Relaxed crystal structures

Cu3V4O12 (Im-3), relaxed in r2SCAN:
{"group": "Im-3", "cell": {"a": 7.173}, "sites": [["Cu", "6b", 0, 0.5, 0.5], ["V", "8c", 0.25, 0.25, 0.25], ["O", "24g", 0, 0.1876, 0.3056]]}

BaVO3 (P-3m1), relaxed in r2SCAN:
{"group": "P-3m1", "cell": {"a": 5.672, "c": 11.492}, "sites": [["Ba", "1a", 0, 0, 0], ["Ba", "2d", "1/3", "2/3", 0.2095], ["Ba", "2d", "1/3", "2/3", 0.5919], ["V", "1b", 0, 0, 0.5], ["V", "2c", 0, 0, 0.2788], ["V", "2d", "1/3", "2/3", 0.9086], ["O", "3e", 0.5, 0, 0], ["O", "6i", 0.1511, 0.8489, 0.3973], ["O", "6i", 0.163, 0.837, 0.801]]}

Sr2TaVO6 (I4/m), relaxed in r2SCAN:
{"group": "I4/m", "cell": {"a": 5.544, "c": 8.077}, "sites": [["Sr", "4d", 0, 0.5, 0.25], ["Ta", "2a", 0, 0, 0], ["V", "2b", 0, 0, 0.5], ["O", "4e", 0, 0, 0.2454], ["O", "8h", 0.2162, 0.2849, 0]]}
